Relaxed crystal structures

SeF6 (R-3), relaxed in optB86b-vdW:
{"group": "R-3", "cell": {"a": 4.992, "c": 13.55}, "sites": [["Se", "3a", 0, 0, 0], ["F", "18f", 0.0137, 0.2892, 0.0738]]}

MoSe11F72 (P-3), relaxed in optB86b-vdW:
{"group": "P-3", "cell": {"a": 9.995, "c": 13.589}, "sites": [["Mo", "1a", 0, 0, 0], ["Se", "2d", "1/3", "2/3", 0.3333], ["Se", "3e", 0.5, 0, 0], ["Se", "6g", 0.1668, 0.3336, 0.666], ["F", "6g", 0.0057, 0.3608, 0.0728], ["F", "6g", 0.0074, 0.8536, 0.0784], ["F", "6g", 0.0221, 0.3277, 0.7388], ["F", "6g", 0.0232, 0.8275, 0.74], ["F", "6g", 0.0282, 0.6885, 0.593], ["F", "6g", 0.0293, 0.1892, 0.5922], ["F", "6g", 0.1392, 0.6429, 0.0736], ["F", "6g", 0.1431, 0.5059, 0.9255], ["F", "6g", 0.1613, 0.4715, 0.5919], ["F", "6g", 0.1735, 0.6957, 0.7399], ["F", "6g", 0.1887, 0.6595, 0.407], ["F", "6g", 0.1959, 0.522, 0.2597]]}

SeF6 (R-3), relaxed in r2SCAN+D4:
{"group": "R-3", "cell": {"a": 4.93, "c": 13.372}, "sites": [["Se", "3a", 0, 0, 0], ["F", "18f", 0.0137, 0.2883, 0.0736]]}

(SF6)(SeF6)11 (P-3), relaxed in optB86b-vdW:
{"group": "P-3", "cell": {"a": 9.967, "c": 13.523}, "sites": [["Se", "2d", "1/3", "2/3", 0.3334], ["Se", "3e", 0.5, 0, 0], ["Se", "6g", 0.1661, 0.3329, 0.6675], ["S", "1a", 0, 0, 0], ["F", "6g", 0.0062, 0.8727, 0.0681], ["F", "6g", 0.0072, 0.3619, 0.0736], ["F", "6g", 0.0214, 0.3265, 0.7415], ["F", "6g", 0.0224, 0.8274, 0.7418], ["F", "6g", 0.028, 0.1881, 0.5936], ["F", "6g", 0.0284, 0.6892, 0.5936], ["F", "6g", 0.1375, 0.6448, 0.0742], ["F", "6g", 0.1452, 0.5076, 0.9261], ["F", "6g", 0.1596, 0.4709, 0.5934], ["F", "6g", 0.1736, 0.6957, 0.7414], ["F", "6g", 0.1886, 0.6601, 0.4074], ["F", "6g", 0.1952, 0.522, 0.2594]]}

(SeBrF5)(SeF6)11 (P1), relaxed in optB86b-vdW:
{"group": "P1", "cell": {"a": 13.714, "b": 10.115, "c": 10.033, "alpha": 119.29, "beta": 89.83, "gamma": 90.45}, "sites": [["Se", "1a", 0, 0, 0], ["Se", "1a", 0.6664, 0.3414, 0.1666], ["Se", "1a", 0.3361, 0.6703, 0.3376], ["Se", "1a", 0.0105, -0.0127, 0.4895], ["Se", "1a", 0.6534, 0.3572, 0.671], ["Se", "1a", 0.3294, 0.6755, 0.8381], ["Se", "1a", -0.0002, 0.497, 0.5015], ["Se", "1a", 0.6581, 0.8424, 0.6713], ["Se", "1a", 0.3312, 0.1774, 0.8392], ["Se", "1a", 0.005, 0.5224, 0.0239], ["Se", "1a", 0.6668, 0.8432, 0.1742], ["Se", "1a", 0.3348, 0.1694, 0.3328], ["Br", "1a", 0.9058, 0.1659, 0.6703], ["F", "1a", 0.7389, 0.2074, 0.0231], ["F", "1a", 0.9227, -0.0022, 0.8628], ["F", "1a", 0.73, 0.3457, 0.8032], ["F", "1a", 0.9328, 0.3798, 1.0221], ["F", "1a", 0.7303, 0.9857, 0.6757], ["F", "1a", 0.5861, 0.4936, 0.8197], ["F", "1a", 0.4079, 0.5354, 0.1938], ["F", "1a", 0.5925, 0.348, 0.0306], ["F", "1a", 0.4045, 0.6697, 0.9735], ["F", "1a", 0.5951, 0.6991, 0.1686], ["F", "1a", 0.4025, 0.3232, 0.8475], ["F", "1a", 0.2587, 0.8118, 0.982], ["F", "1a", 0.0875, 0.8546, 0.3536], ["F", "1a", 0.2637, 0.68, 0.2019], ["F", "1a", 0.0774, 1.0019, 0.1364], ["F", "1a", 0.2643, 0.0234, 0.3249], ["F", "1a", 0.0766, 0.6641, 0.025], ["F", "1a", 0.9278, 0.136, 0.142], ["F", "1a", 0.721, 0.2203, 0.5226], ["F", "1a", 0.9411, -0.0187, 0.3399], ["F", "1a", 0.7403, 0.3348, 0.3027], ["F", "1a", 0.9235, 0.3538, 0.4885], ["F", "1a", 0.7387, 0.987, 0.1794], ["F", "1a", 0.5941, 0.4754, 0.3097], ["F", "1a", 0.4002, 0.539, 0.6942], ["F", "1a", 0.5777, 0.3696, 0.5406], ["F", "1a", 0.4088, 0.6599, 0.4728], ["F", "1a", 0.5854, 0.6997, 0.6667], ["F", "1a", 0.406, 0.3149, 0.3403], ["F", "1a", 0.2649, 0.8051, 0.4815], ["F", "1a", 0.0719, 0.8642, 0.8575], ["F", "1a", 0.2546, 0.6811, 0.7025], ["F", "1a", 0.0842, 0.9846, 0.6308], ["F", "1a", 0.26, 0.032, 0.8314], ["F", "1a", 0.0761, 0.6395, 0.5145], ["F", "1a", 0.9303, 0.6555, 0.1624], ["F", "1a", 0.7314, 0.7085, 0.5293], ["F", "1a", 0.9287, 0.5124, 0.3677], ["F", "1a", 0.74, 0.8387, 0.312], ["F", "1a", 0.9401, 0.8379, 0.4816], ["F", "1a", 0.7391, 0.4842, 0.1712], ["F", "1a", 0.5929, 0.976, 0.3156], ["F", "1a", 0.4038, 0.0464, 0.6938], ["F", "1a", 0.5848, 0.8482, 0.5342], ["F", "1a", 0.4084, 0.1631, 0.4693], ["F", "1a", 0.5804, 0.2166, 0.6696], ["F", "1a", 0.4106, 0.8122, 0.344], ["F", "1a", 0.261, 0.3008, 0.4757], ["F", "1a", 0.0785, 0.3877, 0.8836], ["F", "1a", 0.2566, 0.1871, 0.7058], ["F", "1a", 0.07, 0.4808, 0.6358], ["F", "1a", 0.2565, 0.5347, 0.8372], ["F", "1a", 0.0847, 0.1299, 0.4905], ["F", "1a", 0.9275, 0.63, 0.6462], ["F", "1a", 0.7406, 0.7101, 0.0324], ["F", "1a", 0.9311, 0.5235, 0.8844], ["F", "1a", 0.7319, 0.8369, 0.8082], ["F", "1a", 0.93, 0.8589, 1.004], ["F", "1a", 0.7292, 0.4958, 0.6736], ["F", "1a", 0.5854, 0.9766, 0.8141], ["F", "1a", 0.409, 0.0387, 0.19], ["F", "1a", 0.5934, 0.848, 0.0367], ["F", "1a", 0.4064, 0.1681, 0.9726], ["F", "1a", 0.594, 0.1985, 0.1619], ["F", "1a", 0.4025, 0.8162, 0.8391], ["F", "1a", 0.2588, 0.3084, 0.9849], ["F", "1a", 0.0718, 0.3638, 0.3569], ["F", "1a", 0.261, 0.176, 0.1967], ["F", "1a", 0.078, 0.5197, 0.1624], ["F", "1a", 0.2616, 0.5284, 0.3311], ["F", "1a", 0.0692, 0.1416, -0.0046]]}

(SeClF5)(SeF6)11 (P1), relaxed in optB86b-vdW:
{"group": "P1", "cell": {"a": 13.647, "b": 10.071, "c": 10.015, "alpha": 119.64, "beta": 89.74, "gamma": 90.37}, "sites": [["Se", "1a", 0, 0, 0], ["Se", "1a", 0.666, 0.3382, 0.1656], ["Se", "1a", 0.3346, 0.6686, 0.3355], ["Se", "1a", 0.0065, -0.0098, 0.4919], ["Se", "1a", 0.6573, 0.3478, 0.6676], ["Se", "1a", 0.3303, 0.6716, 0.8354], ["Se", "1a", -0.0007, 0.4968, 0.5016], ["Se", "1a", 0.661, 0.8387, 0.6676], ["Se", "1a", 0.3316, 0.1728, 0.8364], ["Se", "1a", 0.0031, 0.5152, 0.017], ["Se", "1a", 0.6663, 0.8392, 0.1695], ["Se", "1a", 0.3337, 0.1679, 0.3322], ["Cl", "1a", 0.9109, 0.1583, 0.6651], ["F", "1a", 0.7394, 0.2032, 0.0216], ["F", "1a", 0.9238, 0.0009, 0.8629], ["F", "1a", 0.7326, 0.338, 0.8018], ["F", "1a", 0.9306, 0.3716, 1.0137], ["F", "1a", 0.7333, 0.9829, 0.6728], ["F", "1a", 0.5873, 0.4847, 0.8151], ["F", "1a", 0.4075, 0.5329, 0.1913], ["F", "1a", 0.5924, 0.3448, 0.0288], ["F", "1a", 0.4051, 0.6657, 0.9714], ["F", "1a", 0.5936, 0.6951, 0.1637], ["F", "1a", 0.4039, 0.3182, 0.844], ["F", "1a", 0.2585, 0.8088, 0.98], ["F", "1a", 0.0828, 0.8558, 0.3525], ["F", "1a", 0.2619, 0.6769, 0.1989], ["F", "1a", 0.0764, 0.9989, 0.1366], ["F", "1a", 0.2618, 0.0221, 0.3238], ["F", "1a", 0.0752, 0.6582, 0.0198], ["F", "1a", 0.9272, 0.1366, 0.1435], ["F", "1a", 0.7273, 0.2106, 0.5202], ["F", "1a", 0.936, -0.0122, 0.3456], ["F", "1a", 0.7396, 0.3316, 0.3024], ["F", "1a", 0.9241, 0.353, 0.4914], ["F", "1a", 0.7391, 0.9831, 0.1751], ["F", "1a", 0.5927, 0.4733, 0.3094], ["F", "1a", 0.4021, 0.5344, 0.6907], ["F", "1a", 0.5824, 0.3583, 0.5346], ["F", "1a", 0.4076, 0.6599, 0.4718], ["F", "1a", 0.5882, 0.6949, 0.6623], ["F", "1a", 0.4061, 0.3134, 0.3402], ["F", "1a", 0.262, 0.8042, 0.4798], ["F", "1a", 0.0725, 0.8635, 0.8561], ["F", "1a", 0.2558, 0.6776, 0.6993], ["F", "1a", 0.0806, 0.9854, 0.6312], ["F", "1a", 0.2595, 0.0275, 0.829], ["F", "1a", 0.0746, 0.6401, 0.5119], ["F", "1a", 0.9282, 0.6499, 0.1573], ["F", "1a", 0.7348, 0.7038, 0.5244], ["F", "1a", 0.9272, 0.5083, 0.3662], ["F", "1a", 0.7394, 0.8345, 0.3078], ["F", "1a", 0.9353, 0.8413, 0.4832], ["F", "1a", 0.7391, 0.4821, 0.1717], ["F", "1a", 0.5921, 0.9741, 0.3119], ["F", "1a", 0.4046, 0.0392, 0.6907], ["F", "1a", 0.5873, 0.8443, 0.5304], ["F", "1a", 0.4072, 0.1608, 0.4688], ["F", "1a", 0.5838, 0.2055, 0.6638], ["F", "1a", 0.4087, 0.8119, 0.3423], ["F", "1a", 0.2598, 0.3014, 0.4762], ["F", "1a", 0.0774, 0.3796, 0.8755], ["F", "1a", 0.2572, 0.1815, 0.7017], ["F", "1a", 0.071, 0.4848, 0.6374], ["F", "1a", 0.257, 0.5296, 0.8327], ["F", "1a", 0.081, 0.1332, 0.4946], ["F", "1a", 0.9263, 0.6317, 0.6464], ["F", "1a", 0.7403, 0.704, 0.0269], ["F", "1a", 0.9293, 0.5169, 0.8775], ["F", "1a", 0.735, 0.8333, 0.8047], ["F", "1a", 0.9287, 0.8574, 1.0001], ["F", "1a", 0.7326, 0.4887, 0.6722], ["F", "1a", 0.5877, 0.9739, 0.8114], ["F", "1a", 0.4079, 0.0348, 0.1882], ["F", "1a", 0.5931, 0.8441, 0.0315], ["F", "1a", 0.4065, 0.1643, 0.971], ["F", "1a", 0.5931, 0.1942, 0.1595], ["F", "1a", 0.4038, 0.8136, 0.8381], ["F", "1a", 0.2588, 0.3063, 0.9822], ["F", "1a", 0.0721, 0.3618, 0.3569], ["F", "1a", 0.2602, 0.1753, 0.1959], ["F", "1a", 0.0763, 0.5123, 0.1558], ["F", "1a", 0.2605, 0.5253, 0.3286], ["F", "1a", 0.0708, 0.143, -0.0005]]}

(SeF6)11(TeF6) (P-3), relaxed in optB86b-vdW:
{"group": "P-3", "cell": {"a": 9.996, "c": 13.601}, "sites": [["Te", "1a", 0, 0, 0], ["Se", "2d", "1/3", "2/3", 0.3331], ["Se", "3e", 0.5, 0, 0], ["Se", "6g", 0.1666, 0.3338, 0.6656], ["F", "6g", 0.0058, 0.6443, 0.0734], ["F", "6g", 0.0069, 0.1549, 0.0792], ["F", "6g", 0.0222, 0.1957, 0.739], ["F", "6g", 0.0227, 0.6955, 0.7388], ["F", "6g", 0.0287, 0.3406, 0.5923], ["F", "6g", 0.0298, 0.8401, 0.5918], ["F", "6g", 0.1388, 0.4953, 0.0734], ["F", "6g", 0.1435, 0.6378, 0.926], ["F", "6g", 0.1611, 0.6893, 0.592], ["F", "6g", 0.1731, 0.4778, 0.7395], ["F", "6g", 0.1888, 0.5291, 0.4067], ["F", "6g", 0.1958, 0.6736, 0.2596]]}

WSe11F72 (P-3), relaxed in optB86b-vdW:
{"group": "P-3", "cell": {"a": 10.003, "c": 13.606}, "sites": [["W", "1a", 0, 0, 0], ["Se", "2d", "1/3", "2/3", 0.3332], ["Se", "3e", 0.5, 0, 0], ["Se", "6g", 0.1668, 0.3337, 0.6659], ["F", "6g", 0.0057, 0.6448, 0.0726], ["F", "6g", 0.0074, 0.1546, 0.0788], ["F", "6g", 0.0224, 0.6946, 0.7387], ["F", "6g", 0.0232, 0.1958, 0.7397], ["F", "6g", 0.0283, 0.3398, 0.5929], ["F", "6g", 0.0295, 0.84, 0.5922], ["F", "6g", 0.1392, 0.4964, 0.0735], ["F", "6g", 0.143, 0.6371, 0.9255], ["F", "6g", 0.1614, 0.6898, 0.5919], ["F", "6g", 0.1733, 0.4776, 0.7397], ["F", "6g", 0.1889, 0.5293, 0.4067], ["F", "6g", 0.196, 0.6738, 0.2596]]}
